Computed properties of LiY3S3Te2 (P-62m)

This crystal was built from LiY3S3Se2 (P-62m; itself a randomly generated crystal) by replacing Se by Te.

Method
PBEsol: plane-wave DFT (GPAW), gave the structure
HSE06: hybrid DFT (VASP), at the PBEsol geometry
MACE-MPA-0: machine-learned potential, relaxed for itself
SCAN: meta-GGA DFT (VASP), relaxed for itself

Computing times, on virtual CPUs of a shared server
Method | k-points | One run
PBEsol (GPAW) | 3×3×6 | 2.5 min on 2 CPUs
SCAN (VASP) | 3×3×6 | not given
HSE06 (VASP) | 2×2×3 | not given
MACE-MPA-0 | n/a | under 1 s on 1 CPU
One run is the wall time to compute the 9-atom cell from scratch, at fixed geometry with those k-points, plus any analysis of its bands, orbitals and charges, which differs between methods.

The HSE06 k-mesh misses a band edge, which was reached by a step of 0.13 eV along the PBEsol bands. Spin-orbit coupling is left out of the properties listed below, though the crystal holds Te. The formation energy's elemental references include the S8 molecule.

Structure
data_LiY3S3Te2
_symmetry_space_group_name_H-M 'P-62m'
_symmetry_Int_Tables_number 189
_cell_length_a 9.554
_cell_length_b 9.554
_cell_length_c 4.272
_cell_angle_alpha 90
_cell_angle_beta 90
_cell_angle_gamma 120
loop_
_atom_site_label
_atom_site_fract_x
_atom_site_fract_y
_atom_site_fract_z
Li1 0 0 0.5
S1 0 0.2438 0.5
Te1 0.3333 0.6667 0
Y1 0 0.3868 0

Li has 3 S at 2.33 Å; Y has 2 S at 2.54 and 2 Te at 2.96 Å.

Properties
Method | Band gap (eV) | Formation energy (eV/atom) | Volume per atom (Å³) | Harmonic-mean hole mass (m_e)
PBEsol | 1.52 | −1.300 | 37.52 | 0.60
HSE06 | 2.39 | n/a | n/a | n/a
MACE-MPA-0 | n/a | −1.353 | 39.25 | n/a
SCAN | 1.89 | −1.549 | 38.50 | n/a

In PBEsol the gap is indirect; the valence edge is mainly Te p; the conduction edge is mainly Y d.

Stability
At 0 K, PBEsol finds almost no stiffness against one strain, though PBEsol in the program VASP finds no imaginary vibration at the zone centre.